Relaxed point defects in GaZr4N3 (P63/mmc)

Each is one defect in a periodic cell, named by the atoms that it adds and removes. Nearby atoms may have rearranged, and its site needn't be the most stable one. Unless it was free, the lattice is the bulk crystal's, which may come from another functional.

One interstitial He atom (Ga14HeN42Zr56), relaxed in r2SCAN with the lattice free:
113
Lattice="-6.5019 -5.6309 0 -8.1272 2.8152 0 0 0 -24.6973" pbc="T T T"
N -6.506 -5.628 -24.675
N -11.381 -2.815 -24.667
N -8.129 -2.814 -24.675
N -4.88 -2.814 -24.675
N -9.752 0.001 -24.675
N -6.504 0 -24.675
N -3.255 -0.002 -24.675
Zr -9.755 -3.752 -23.313
Zr -6.503 -3.754 -23.311
Zr -11.382 -0.938 -23.313
Zr -8.132 -0.939 -23.311
Zr -4.879 -0.935 -23.311
Zr -1.628 -0.938 -23.31
Zr -6.504 1.877 -23.313
N -8.131 -4.691 -22.041
N -13.006 -1.877 -22.04
N -9.756 -1.876 -22.04
N -6.504 -1.876 -22.04
N -3.254 -1.877 -22.041
N -8.129 0.94 -22.041
N -4.878 0.94 -22.04
Zr -11.381 -2.815 -20.764
Zr -8.129 -2.815 -20.761
Zr -4.879 -2.814 -20.761
Zr -9.755 0.001 -20.762
Zr -6.505 0 -20.761
Zr -3.254 0 -20.762
Zr -0.003 0.001 -20.762
Ga -9.753 -3.754 -18.521
Ga -6.502 -3.752 -18.521
Ga -11.381 -0.936 -18.521
Ga -8.13 -0.941 -18.521
Ga -4.881 -0.936 -18.521
Ga -1.628 -0.938 -18.521
Ga -6.506 1.877 -18.521
Zr -11.381 -2.815 -16.277
Zr -8.129 -2.815 -16.281
Zr -4.879 -2.814 -16.281
Zr -9.755 0.001 -16.28
Zr -6.505 0 -16.281
Zr -3.254 0 -16.28
Zr -0.003 0.001 -16.28
N -8.131 -4.691 -15.001
N -13.006 -1.877 -15.001
N -9.756 -1.876 -15.001
N -6.504 -1.876 -15.001
N -3.254 -1.877 -15.001
N -8.129 0.94 -15.001
N -4.878 0.94 -15.001
Zr -9.755 -3.752 -13.728
Zr -6.503 -3.754 -13.73
Zr -11.382 -0.938 -13.728
Zr -8.132 -0.939 -13.73
Zr -4.879 -0.935 -13.73
Zr -1.628 -0.938 -13.731
Zr -6.504 1.877 -13.728
N -6.506 -5.628 -12.367
N -11.381 -2.815 -12.375
N -8.129 -2.814 -12.367
N -4.88 -2.814 -12.367
N -9.752 0.001 -12.367
N -6.504 0 -12.367
N -3.255 -0.002 -12.367
Zr -8.135 -4.689 -11.008
Zr -13 -1.878 -11.004
Zr -9.76 -1.881 -11.004
Zr -6.505 -1.876 -11.014
Zr -3.253 -1.882 -11.009
Zr -8.126 0.942 -11.009
Zr -4.881 0.945 -11.004
N -6.499 -3.747 -9.751
N -8.127 -0.946 -9.751
N -4.887 -0.936 -9.751
N -1.628 -0.938 -9.756
N -9.765 -3.746 -9.728
N -11.382 -0.949 -9.729
N -6.494 1.882 -9.729
Zr -11.381 -2.815 -8.459
Zr -9.752 0.005 -8.462
Zr -3.251 -0.005 -8.462
Zr -0.009 0.002 -8.462
Zr -8.12 -2.826 -8.442
Zr -4.874 -2.801 -8.442
Zr -6.519 -0.002 -8.443
Ga -8.24 -4.732 -6.172
Ga -5.394 -4.402 -6.172
He -11.385 -2.812 -6.172
Ga -3.165 -1.951 -6.172
Ga -6.505 -1.875 -6.172
Ga -9.251 -1.577 -6.172
Ga -4.873 0.354 -6.172
Ga -8.11 1.054 -6.172
Zr -11.381 -2.815 -3.885
Zr -8.12 -2.826 -3.902
Zr -4.874 -2.801 -3.902
Zr -9.752 0.005 -3.882
Zr -6.519 -0.002 -3.901
Zr -3.251 -0.005 -3.882
Zr -0.009 0.002 -3.882
N -9.765 -3.746 -2.616
N -6.499 -3.747 -2.593
N -11.382 -0.949 -2.616
N -8.127 -0.946 -2.594
N -4.887 -0.936 -2.594
N -1.628 -0.937 -2.588
N -6.494 1.882 -2.616
Zr -8.135 -4.689 -1.336
Zr -13 -1.878 -1.34
Zr -9.76 -1.881 -1.341
Zr -6.505 -1.876 -1.33
Zr -3.253 -1.882 -1.336
Zr -8.126 0.942 -1.336
Zr -4.881 0.945 -1.34

One interstitial B atom (BGa14N42Zr56), relaxed in r2SCAN with the lattice free:
113
Lattice="6.5039 5.6326 0 1.626 -8.4488 0 0 0 -24.5497" pbc="T T T"
Zr 1.627 -6.585 -23.217
Zr 3.256 -3.767 -23.21
Zr 6.504 -3.769 -23.206
Zr 1.627 -0.956 -23.21
Zr 4.876 -0.95 -23.21
Zr 3.254 1.864 -23.206
Zr 6.505 1.865 -23.206
N 1.628 -4.71 -21.94
N 4.879 -4.708 -21.935
N 3.253 -1.891 -21.932
N 6.507 -1.889 -21.94
N 1.625 0.926 -21.94
N 4.88 0.925 -21.935
N 6.505 3.742 -21.935
Zr 3.252 -5.646 -20.659
Zr 1.626 -2.829 -20.658
Zr 4.879 -2.831 -20.658
Zr 0.002 -0.013 -20.659
Zr 3.254 -0.013 -20.658
Zr 6.505 -0.015 -20.659
Zr 4.879 2.803 -20.662
Ga 1.627 -6.585 -18.421
Ga 3.258 -3.769 -18.421
Ga 6.51 -3.764 -18.421
Ga 1.624 -0.956 -18.421
Ga 4.877 -0.947 -18.421
Ga 3.247 1.866 -18.421
Ga 6.506 1.858 -18.421
Zr 3.252 -5.646 -16.182
Zr 1.626 -2.829 -16.183
Zr 4.879 -2.831 -16.183
Zr 0.002 -0.013 -16.182
Zr 3.254 -0.013 -16.183
Zr 6.505 -0.015 -16.182
Zr 4.879 2.803 -16.179
N 1.628 -4.71 -14.901
N 4.878 -4.708 -14.906
N 3.253 -1.891 -14.909
N 6.507 -1.889 -14.901
N 1.625 0.926 -14.901
N 4.88 0.925 -14.906
N 6.505 3.742 -14.906
Zr 1.627 -6.585 -13.624
Zr 3.256 -3.767 -13.631
Zr 6.504 -3.769 -13.636
Zr 1.627 -0.956 -13.631
Zr 4.876 -0.95 -13.631
Zr 3.254 1.864 -13.636
Zr 6.505 1.865 -13.636
N 3.246 -5.65 -12.267
N 1.622 -2.834 -12.275
N 4.885 -2.832 -12.275
N 0.001 -0.005 -12.267
N 3.252 -0.007 -12.275
N 6.512 -0.017 -12.267
N 4.879 2.803 -12.268
Zr 1.625 -4.696 -10.9
Zr 4.863 -4.714 -10.919
Zr 3.253 -1.891 -10.931
Zr 6.496 -1.899 -10.9
Zr 1.638 0.922 -10.9
Zr 4.893 0.915 -10.919
Zr 6.507 3.759 -10.919
N 1.627 -6.585 -9.647
N 3.242 -3.806 -9.648
N 6.519 -3.757 -9.649
N 1.601 -0.924 -9.648
N 4.917 -0.943 -9.648
N 6.508 1.846 -9.649
N 3.236 1.87 -9.649
Zr 1.63 -2.802 -8.414
Zr 4.853 -2.841 -8.414
Zr 3.276 -0.03 -8.414
Zr 4.879 2.803 -8.419
Zr 3.228 -5.673 -8.254
Zr 8.12 -2.794 -8.254
Zr 6.541 -0.022 -8.254
B 1.627 -6.585 -6.146
Ga 5.04 -4.651 -6.146
Ga 1.663 -4.413 -6.146
Ga 6.232 -2.007 -6.146
Ga 3.253 -1.891 -6.146
Ga 1.864 0.747 -6.146
Ga 4.749 1.037 -6.146
Ga 6.473 3.574 -6.146
Zr 3.228 -5.673 -4.038
Zr 8.12 -2.794 -4.038
Zr 6.541 -0.022 -4.038
Zr 1.63 -2.802 -3.877
Zr 4.853 -2.841 -3.877
Zr 3.276 -0.03 -3.877
Zr 4.879 2.803 -3.872
N 1.627 -6.585 -2.644
N 3.242 -3.806 -2.644
N 6.519 -3.757 -2.642
N 1.601 -0.924 -2.644
N 4.917 -0.943 -2.644
N 6.508 1.846 -2.642
N 3.236 1.87 -2.642
Zr 1.624 -4.696 -1.392
Zr 4.863 -4.714 -1.372
Zr 3.253 -1.891 -1.36
Zr 6.496 -1.899 -1.392
Zr 1.638 0.922 -1.392
Zr 4.893 0.915 -1.372
Zr 6.507 3.759 -1.372
N 3.246 -5.65 -0.024
N 1.622 -2.834 -0.017
N 4.885 -2.832 -0.017
N 0.001 -0.005 -0.024
N 3.252 -0.007 -0.017
N 6.512 -0.017 -0.024
N 4.879 2.803 -0.024

One interstitial C atom (CGa14N42Zr56), relaxed in r2SCAN with the lattice free:
113
Lattice="6.5097 5.6376 0 1.6274 -8.4564 0 0 0 -24.6303" pbc="T T T"
N 3.256 -5.643 -24.619
N 1.625 -2.818 -24.619
N 4.887 -2.819 -24.619
N 0.001 -0.001 -24.625
N 3.255 0 -24.623
N 6.51 -0.003 -24.623
N 4.885 2.818 -24.623
Zr 1.631 -6.58 -23.272
Zr 3.256 -3.76 -23.264
Zr 6.511 -3.757 -23.272
Zr 1.626 -0.942 -23.272
Zr 4.882 -0.939 -23.262
Zr 3.258 1.878 -23.262
Zr 6.51 1.875 -23.262
N 1.628 -4.702 -21.995
N 4.885 -4.699 -21.995
N 3.254 -1.879 -21.995
N 6.513 -1.881 -21.999
N 1.627 0.937 -21.999
N 4.883 0.938 -21.995
N 6.51 3.759 -21.999
Zr 3.255 -5.639 -20.716
Zr 1.629 -2.82 -20.716
Zr 4.884 -2.821 -20.716
Zr 0.001 -0.001 -20.716
Zr 3.256 -0.002 -20.718
Zr 6.512 -0.001 -20.718
Zr 4.883 2.818 -20.718
Ga 1.629 -6.58 -18.478
Ga 3.256 -3.76 -18.478
Ga 6.512 -3.759 -18.478
Ga 1.628 -0.941 -18.478
Ga 4.882 -0.941 -18.478
Ga 3.256 1.879 -18.478
Ga 6.512 1.877 -18.478
Zr 3.255 -5.639 -16.241
Zr 1.629 -2.82 -16.241
Zr 4.884 -2.821 -16.241
Zr 0.001 -0.001 -16.241
Zr 3.256 -0.002 -16.238
Zr 6.512 -0.001 -16.238
Zr 4.883 2.818 -16.238
N 1.628 -4.702 -14.962
N 4.885 -4.699 -14.962
N 3.254 -1.879 -14.962
N 6.513 -1.881 -14.958
N 1.627 0.937 -14.958
N 4.883 0.938 -14.962
N 6.51 3.759 -14.958
Zr 1.631 -6.58 -13.685
Zr 3.256 -3.76 -13.693
Zr 6.511 -3.757 -13.685
Zr 1.626 -0.942 -13.685
Zr 4.882 -0.939 -13.695
Zr 3.258 1.878 -13.695
Zr 6.51 1.875 -13.695
N 3.256 -5.643 -12.338
N 1.625 -2.818 -12.338
N 4.887 -2.819 -12.338
N 0.001 -0.001 -12.332
N 3.255 0 -12.334
N 6.51 -0.003 -12.334
N 4.885 2.818 -12.334
Zr 1.628 -4.683 -10.976
Zr 4.87 -4.708 -10.976
Zr 3.27 -1.888 -10.976
Zr 6.511 -1.882 -10.961
Zr 1.627 0.938 -10.961
Zr 4.883 0.938 -10.978
Zr 6.512 3.758 -10.961
N 1.63 -6.578 -9.707
N 3.256 -3.76 -9.716
N 6.51 -3.759 -9.707
N 1.628 -0.942 -9.707
N 4.886 -0.941 -9.713
N 3.255 1.875 -9.713
N 6.509 1.88 -9.713
Zr 3.261 -5.629 -8.435
Zr 1.634 -2.83 -8.435
Zr 4.873 -2.82 -8.435
Zr 3.264 0.001 -8.437
Zr 6.505 0.005 -8.437
Zr 4.881 2.809 -8.437
Zr 0.001 -0.001 -8.307
Ga 1.648 -4.779 -6.163
Ga 4.943 -4.643 -6.163
Ga 3.178 -1.857 -6.163
Ga 6.351 -1.815 -6.163
C 0.001 -0.001 -6.163
Ga 4.883 0.938 -6.163
Ga 1.765 1.043 -6.163
Ga 6.534 3.586 -6.163
Zr 0.001 -0.001 -4.02
Zr 3.261 -5.629 -3.891
Zr 1.634 -2.83 -3.891
Zr 4.873 -2.82 -3.891
Zr 3.264 0.001 -3.89
Zr 6.505 0.005 -3.89
Zr 4.881 2.809 -3.89
N 1.63 -6.578 -2.619
N 3.256 -3.76 -2.611
N 6.51 -3.759 -2.619
N 1.628 -0.942 -2.619
N 4.886 -0.941 -2.614
N 3.255 1.875 -2.614
N 6.509 1.88 -2.614
Zr 1.628 -4.683 -1.351
Zr 4.87 -4.708 -1.351
Zr 3.27 -1.888 -1.351
Zr 6.511 -1.882 -1.366
Zr 1.627 0.938 -1.366
Zr 6.512 3.758 -1.366
Zr 4.883 0.938 -1.348

One interstitial O atom (Ga14N42OZr56), relaxed in r2SCAN with the lattice free:
113
Lattice="6.5074 5.6356 0 1.6268 -8.4533 0 0 0 -24.6069" pbc="T T T"
Zr 1.63 -6.578 -23.255
Zr 6.509 -3.756 -23.255
Zr 1.626 -0.941 -23.255
Zr 3.255 -3.758 -23.249
Zr 4.883 -0.94 -23.246
Zr 3.254 1.876 -23.246
Zr 6.508 1.878 -23.246
N 1.629 -4.7 -21.981
N 4.883 -4.696 -21.981
N 3.253 -1.879 -21.981
N 6.509 -1.881 -21.982
N 1.627 0.938 -21.982
N 4.882 0.938 -21.979
N 6.509 3.756 -21.982
Zr 3.253 -5.637 -20.698
Zr 1.628 -2.817 -20.698
Zr 4.883 -2.82 -20.698
Zr 0.001 -0.001 -20.706
Zr 3.255 -0.002 -20.703
Zr 6.509 -0.001 -20.703
Zr 4.881 2.817 -20.703
Ga 1.626 -6.581 -18.461
Ga 3.255 -3.758 -18.461
Ga 6.514 -3.758 -18.461
Ga 1.625 -0.936 -18.461
Ga 4.884 -0.941 -18.461
Ga 3.254 1.876 -18.461
Ga 6.508 1.879 -18.461
Zr 3.253 -5.637 -16.223
Zr 1.628 -2.817 -16.223
Zr 4.883 -2.82 -16.223
Zr 0.001 -0.001 -16.216
Zr 3.255 -0.002 -16.219
Zr 6.509 -0.001 -16.219
Zr 4.881 2.817 -16.219
N 1.629 -4.7 -14.941
N 4.883 -4.696 -14.941
N 3.253 -1.879 -14.941
N 6.509 -1.881 -14.94
N 1.627 0.938 -14.94
N 4.882 0.938 -14.943
N 6.509 3.756 -14.94
Zr 1.63 -6.578 -13.667
Zr 3.255 -3.758 -13.673
Zr 6.509 -3.756 -13.667
Zr 1.626 -0.941 -13.667
Zr 4.883 -0.94 -13.675
Zr 3.254 1.876 -13.675
Zr 6.508 1.878 -13.675
N 3.257 -5.638 -12.313
N 1.626 -2.82 -12.313
N 4.882 -2.816 -12.313
N 0.001 -0.001 -12.315
N 3.254 -0.001 -12.312
N 6.509 -0.003 -12.312
N 4.882 2.817 -12.312
Zr 1.628 -4.693 -10.955
Zr 4.877 -4.7 -10.955
Zr 3.259 -1.883 -10.955
Zr 4.882 0.938 -10.961
Zr 6.511 -1.884 -10.943
Zr 1.623 0.938 -10.943
Zr 6.511 3.76 -10.943
N 1.63 -6.602 -9.675
N 3.255 -3.758 -9.701
N 6.53 -3.744 -9.675
N 1.605 -0.929 -9.675
N 4.887 -0.94 -9.697
N 3.253 1.872 -9.697
N 6.505 1.882 -9.697
Zr 3.265 -5.63 -8.416
Zr 1.629 -2.832 -8.416
Zr 4.871 -2.813 -8.416
Zr 3.264 -0.005 -8.415
Zr 6.508 0.008 -8.415
Zr 4.874 2.811 -8.415
Zr 0.001 -0.001 -8.275
Ga 1.655 -4.798 -6.157
Ga 4.955 -4.624 -6.157
Ga 3.154 -1.853 -6.157
Ga 6.259 -1.746 -6.157
O 0.001 -0.001 -6.157
Ga 4.882 0.938 -6.157
Ga 1.869 1.086 -6.157
Ga 6.517 3.473 -6.157
Zr 0.001 -0.001 -4.04
Zr 3.265 -5.63 -3.899
Zr 1.629 -2.832 -3.899
Zr 4.871 -2.813 -3.899
Zr 3.264 -0.005 -3.899
Zr 6.508 0.008 -3.899
Zr 4.874 2.811 -3.899
N 1.63 -6.602 -2.64
N 3.255 -3.758 -2.614
N 6.53 -3.744 -2.64
N 1.605 -0.929 -2.64
N 4.887 -0.94 -2.618
N 3.253 1.872 -2.618
N 6.505 1.882 -2.618
Zr 1.628 -4.693 -1.36
Zr 4.877 -4.7 -1.36
Zr 3.259 -1.883 -1.36
Zr 6.511 -1.884 -1.372
Zr 1.623 0.938 -1.372
Zr 4.882 0.938 -1.354
Zr 6.511 3.76 -1.372
N 3.257 -5.638 -0.002
N 1.626 -2.82 -0.002
N 4.882 -2.816 -0.002
N 0.001 -0.001 0
N 3.254 -0.001 -0.003
N 6.509 -0.003 -0.003
N 4.882 2.817 -0.003

One interstitial F atom (FGa14N42Zr56), relaxed in r2SCAN with the lattice free:
113
Lattice="6.5071 5.6353 0 1.6268 -8.453 0 0 0 -24.6446" pbc="T T T"
Zr 1.633 -6.579 -23.289
Zr 3.253 -3.772 -23.289
Zr 6.506 -3.767 -23.302
Zr 1.625 -0.945 -23.302
Zr 4.88 -0.947 -23.311
Zr 3.247 1.874 -23.289
Zr 6.509 1.87 -23.302
N 6.507 3.749 -22.056
N 1.653 -4.72 -22.01
N 4.853 -4.72 -22.01
N 3.262 -1.891 -22.049
N 6.507 -1.876 -22.049
N 4.872 0.926 -22.049
N 1.627 0.962 -22.01
Zr 1.623 -2.812 -20.767
Zr 4.894 2.805 -20.767
Zr 6.496 5.617 -20.767
Zr 3.253 -5.644 -20.658
Zr 4.899 -2.818 -20.749
Zr 3.251 -0.028 -20.749
Zr 6.491 0.004 -20.749
F 3.253 -5.644 -18.485
Ga 6.451 -3.886 -18.485
Ga 3.237 -3.201 -18.485
Ga 7.653 -1.243 -18.485
Ga 4.88 -0.947 -18.485
Ga 1.549 -0.839 -18.485
Ga 3.75 1.602 -18.485
Ga 6.64 1.883 -18.485
Zr 3.253 -5.644 -16.312
Zr 1.623 -2.812 -16.203
Zr 4.899 -2.818 -16.221
Zr 3.251 -0.028 -16.221
Zr 6.491 0.004 -16.221
Zr 4.894 2.805 -16.203
Zr 6.496 5.617 -16.203
N 1.653 -4.72 -14.96
N 4.853 -4.72 -14.96
N 1.627 0.962 -14.96
N 3.262 -1.891 -14.922
N 6.507 -1.876 -14.922
N 4.872 0.926 -14.922
N 6.507 3.749 -14.915
Zr 1.633 -6.579 -13.681
Zr 3.253 -3.772 -13.681
Zr 6.506 -3.767 -13.669
Zr 1.625 -0.945 -13.669
Zr 4.88 -0.947 -13.66
Zr 3.247 1.874 -13.681
Zr 6.509 1.87 -13.669
N 3.253 -5.643 -12.309
N 1.63 -2.823 -12.312
N 4.879 -2.827 -12.313
N 3.253 -0.007 -12.313
N 6.508 -0.009 -12.313
N 4.881 2.806 -12.312
N 6.503 5.629 -12.312
Zr 1.628 -4.705 -10.956
Zr 4.879 -4.705 -10.956
Zr 1.626 0.932 -10.956
Zr 6.507 3.749 -10.95
Zr 3.254 -1.889 -10.949
Zr 6.509 -1.885 -10.949
Zr 4.878 0.932 -10.949
N 1.628 -6.583 -9.683
N 3.253 -3.766 -9.683
N 6.505 -3.767 -9.683
N 1.626 -0.945 -9.683
N 4.88 -0.947 -9.68
N 3.253 1.871 -9.683
N 6.509 1.87 -9.683
Zr 3.253 -5.643 -8.409
Zr 1.627 -2.827 -8.402
Zr 4.881 -2.826 -8.404
Zr 3.253 -0.009 -8.404
Zr 6.506 -0.008 -8.404
Zr 4.879 2.81 -8.402
Zr 6.508 5.628 -8.402
Ga 1.629 -4.706 -6.163
Ga 4.877 -4.705 -6.163
Ga 3.256 -1.888 -6.163
Ga 6.507 -1.883 -6.163
Ga 1.627 0.934 -6.163
Ga 4.877 0.929 -6.163
Ga 6.507 3.749 -6.163
Zr 3.253 -5.643 -3.917
Zr 1.627 -2.827 -3.924
Zr 4.881 -2.826 -3.922
Zr 3.253 -0.009 -3.922
Zr 6.506 -0.008 -3.922
Zr 4.879 2.81 -3.924
Zr 6.508 5.628 -3.924
N 1.628 -6.583 -2.643
N 3.253 -3.766 -2.643
N 6.505 -3.767 -2.643
N 1.626 -0.945 -2.643
N 4.88 -0.947 -2.646
N 3.253 1.871 -2.643
N 6.509 1.87 -2.643
Zr 1.628 -4.705 -1.37
Zr 4.879 -4.705 -1.37
Zr 3.254 -1.889 -1.377
Zr 6.509 -1.885 -1.377
Zr 1.626 0.932 -1.37
Zr 4.878 0.932 -1.377
Zr 6.507 3.749 -1.375
N 3.253 -5.643 -0.017
N 1.63 -2.823 -0.014
N 4.879 -2.827 -0.013
N 3.253 -0.007 -0.013
N 6.508 -0.009 -0.013
N 4.881 2.806 -0.014
N 6.503 5.629 -0.014

One interstitial Mg atom (Ga14MgN42Zr56), relaxed in r2SCAN with the lattice free:
113
Lattice="6.5052 5.6336 0 1.6263 -8.4505 0 0 0 -24.7817" pbc="T T T"
N 1.662 -8.409 -24.742
N 3.286 -5.599 -24.749
N 1.656 -2.776 -24.747
N 4.906 -2.781 -24.742
N 3.286 0.047 -24.749
N 6.532 0.046 -24.742
N 4.902 2.858 -24.749
Zr 1.654 -6.529 -23.379
Zr 3.281 -3.714 -23.381
Zr 6.538 -3.714 -23.379
Zr 1.656 -0.899 -23.381
Zr 4.908 -0.901 -23.379
Zr 3.282 1.919 -23.386
Zr 6.536 1.919 -23.381
N 1.656 -4.654 -22.109
N 4.909 -4.654 -22.111
N 3.282 -1.837 -22.109
N 6.535 -1.837 -22.107
N 1.657 0.98 -22.111
N 4.908 0.98 -22.111
N 6.535 3.797 -22.109
Zr 1.656 -8.41 -20.832
Zr 3.283 -5.593 -20.832
Zr 1.656 -2.776 -20.836
Zr 4.908 -2.776 -20.832
Zr 3.282 0.041 -20.832
Zr 6.535 0.041 -20.832
Zr 4.909 2.858 -20.832
Ga 1.662 -6.53 -18.592
Ga 3.284 -3.716 -18.592
Ga 6.534 -3.721 -18.592
Ga 1.656 -0.896 -18.592
Ga 4.904 -0.894 -18.592
Ga 3.282 1.919 -18.592
Ga 6.533 1.918 -18.592
Zr 1.656 -8.41 -16.352
Zr 3.283 -5.593 -16.352
Zr 4.908 -2.776 -16.352
Zr 3.282 0.041 -16.352
Zr 6.535 0.041 -16.352
Zr 4.909 2.858 -16.352
Zr 1.656 -2.776 -16.348
N 1.656 -4.654 -15.075
N 4.909 -4.654 -15.073
N 3.282 -1.837 -15.075
N 6.535 -1.837 -15.077
N 1.657 0.98 -15.073
N 4.908 0.98 -15.073
N 6.535 3.797 -15.075
Zr 1.654 -6.529 -13.805
Zr 3.281 -3.714 -13.803
Zr 6.538 -3.714 -13.805
Zr 1.656 -0.899 -13.803
Zr 4.908 -0.901 -13.805
Zr 3.282 1.919 -13.798
Zr 6.536 1.919 -13.803
N 1.662 -8.409 -12.442
N 3.286 -5.599 -12.436
N 1.656 -2.776 -12.437
N 4.906 -2.781 -12.442
N 3.286 0.047 -12.436
N 6.532 0.046 -12.442
N 4.902 2.858 -12.436
Zr 1.674 -4.653 -11.087
Zr 4.905 -4.65 -11.072
Zr 3.273 -1.822 -11.087
Zr 6.535 -1.837 -11.098
Zr 1.655 0.975 -11.072
Zr 4.914 0.981 -11.072
Zr 6.527 3.781 -11.087
N 1.693 -6.532 -9.828
N 3.283 -3.729 -9.809
N 6.516 -3.746 -9.828
N 1.668 -0.891 -9.809
N 4.891 -0.866 -9.828
N 3.282 1.919 -9.819
N 6.523 1.925 -9.809
Zr 4.89 -2.742 -8.595
Zr 0.01 0.008 -8.595
Zr 6.574 0.04 -8.595
Zr 1.656 -2.776 -8.519
Zr 3.286 -5.605 -8.439
Zr 3.291 0.05 -8.439
Zr 4.896 2.861 -8.439
Ga 1.549 -4.582 -6.201
Ga 5.045 -4.134 -6.201
Ga 3.274 -1.966 -6.201
Mg 6.535 -1.837 -6.201
Ga 5.291 0.602 -6.201
Ga 1.138 0.837 -6.201
Ga 3.282 1.919 -6.201
Ga 6.651 3.854 -6.201
Zr 3.286 -5.605 -3.963
Zr 3.291 0.05 -3.963
Zr 4.896 2.861 -3.963
Zr 1.656 -2.776 -3.884
Zr 4.89 -2.742 -3.807
Zr 0.01 0.008 -3.807
Zr 6.574 0.04 -3.807
N 1.693 -6.532 -2.574
N 3.283 -3.729 -2.593
N 6.516 -3.746 -2.574
N 1.668 -0.891 -2.593
N 4.891 -0.866 -2.574
N 3.282 1.919 -2.583
N 6.523 1.925 -2.593
Zr 1.674 -4.653 -1.316
Zr 4.905 -4.65 -1.331
Zr 3.273 -1.822 -1.316
Zr 6.535 -1.837 -1.304
Zr 1.655 0.975 -1.331
Zr 4.914 0.981 -1.331
Zr 6.527 3.781 -1.316

One interstitial Zn atom (Ga14N42ZnZr56), relaxed in r2SCAN with the lattice free:
113
Lattice="8.1307 -2.8165 0 1.6261 -8.4496 0 0 0 -24.7034" pbc="T T T"
N 4.879 -8.463 -24.684
N 8.136 -8.471 -24.689
N 3.248 -5.653 -24.689
N 6.506 -5.651 -24.69
N 1.624 -2.837 -24.684
N 4.884 -2.836 -24.684
N 0.002 -0.012 -24.689
Zr 6.504 -9.405 -23.321
Zr 1.627 -6.59 -23.325
Zr 4.88 -6.59 -23.322
Zr 8.132 -6.589 -23.322
Zr 3.256 -3.773 -23.321
Zr 6.505 -3.774 -23.322
Zr 1.627 -0.959 -23.321
N 8.132 -10.345 -22.052
N 3.253 -7.528 -22.053
N 6.506 -7.529 -22.051
N 1.627 -4.713 -22.052
N 4.879 -4.712 -22.051
N 8.132 -4.711 -22.051
N 3.253 -1.896 -22.049
Zr 4.88 -8.467 -20.773
Zr 8.131 -8.467 -20.773
Zr 3.254 -5.651 -20.774
Zr 6.506 -5.651 -20.778
Zr 1.627 -2.834 -20.773
Zr 4.879 -2.835 -20.773
Zr 8.132 -2.835 -20.773
Ga 6.506 -9.406 -18.533
Ga 1.628 -6.589 -18.533
Ga 4.88 -6.591 -18.533
Ga 8.133 -6.588 -18.533
Ga 3.254 -3.775 -18.533
Ga 6.504 -3.773 -18.533
Ga 1.626 -0.957 -18.533
Zr 4.88 -8.467 -16.293
Zr 8.131 -8.467 -16.293
Zr 3.254 -5.651 -16.293
Zr 6.506 -5.651 -16.289
Zr 1.627 -2.834 -16.293
Zr 4.879 -2.835 -16.293
Zr 8.132 -2.835 -16.293
N 8.132 -10.345 -15.014
N 3.253 -7.528 -15.014
N 6.506 -7.529 -15.016
N 1.627 -4.713 -15.014
N 4.879 -4.712 -15.016
N 8.132 -4.711 -15.016
N 3.253 -1.896 -15.017
Zr 6.504 -9.405 -13.745
Zr 1.627 -6.59 -13.741
Zr 4.88 -6.59 -13.745
Zr 8.132 -6.589 -13.745
Zr 3.256 -3.773 -13.745
Zr 6.505 -3.774 -13.745
Zr 1.627 -0.959 -13.745
N 4.879 -8.463 -12.382
N 8.136 -8.471 -12.377
N 3.248 -5.653 -12.377
N 6.506 -5.651 -12.377
N 1.624 -2.837 -12.382
N 4.884 -2.836 -12.383
N 0.002 -0.012 -12.377
Zr 8.128 -10.348 -11.013
Zr 3.258 -7.53 -11.013
Zr 6.518 -7.531 -11.025
Zr 1.627 -4.707 -11.013
Zr 4.871 -4.722 -11.025
Zr 8.127 -4.7 -11.025
Zr 3.254 -1.896 -11.04
N 6.539 -9.41 -9.762
N 1.627 -6.59 -9.761
N 4.873 -6.591 -9.755
N 8.137 -6.595 -9.754
N 3.234 -3.801 -9.762
N 6.508 -3.767 -9.755
N 1.613 -0.926 -9.763
Zr 4.92 -8.491 -8.512
Zr 6.506 -5.651 -8.479
Zr 4.839 -2.858 -8.512
Zr 1.628 -2.787 -8.512
Zr 8.145 -8.46 -8.408
Zr 3.253 -5.666 -8.408
Zr 8.119 -2.827 -8.408
Ga 7.634 -10.433 -6.182
Ga 3.575 -7.922 -6.182
Ga 6.428 -7.433 -6.182
Zn 1.627 -6.59 -6.182
Ga 8.087 -4.824 -6.182
Ga 4.999 -4.694 -6.182
Ga 1.797 -4.237 -6.182
Ga 3.255 -1.897 -6.182
Zr 8.145 -8.46 -3.956
Zr 3.253 -5.666 -3.955
Zr 8.119 -2.827 -3.955
Zr 4.92 -8.491 -3.851
Zr 6.506 -5.651 -3.884
Zr 4.839 -2.858 -3.851
Zr 1.628 -2.787 -3.852
N 6.539 -9.41 -2.601
N 1.627 -6.59 -2.602
N 4.873 -6.591 -2.608
N 8.137 -6.595 -2.609
N 3.234 -3.801 -2.601
N 6.508 -3.767 -2.608
N 1.613 -0.926 -2.601
Zr 8.128 -10.348 -1.35
Zr 3.258 -7.53 -1.35
Zr 6.518 -7.531 -1.338
Zr 1.627 -4.707 -1.35
Zr 4.871 -4.722 -1.338
Zr 8.127 -4.7 -1.338
Zr 3.254 -1.896 -1.323
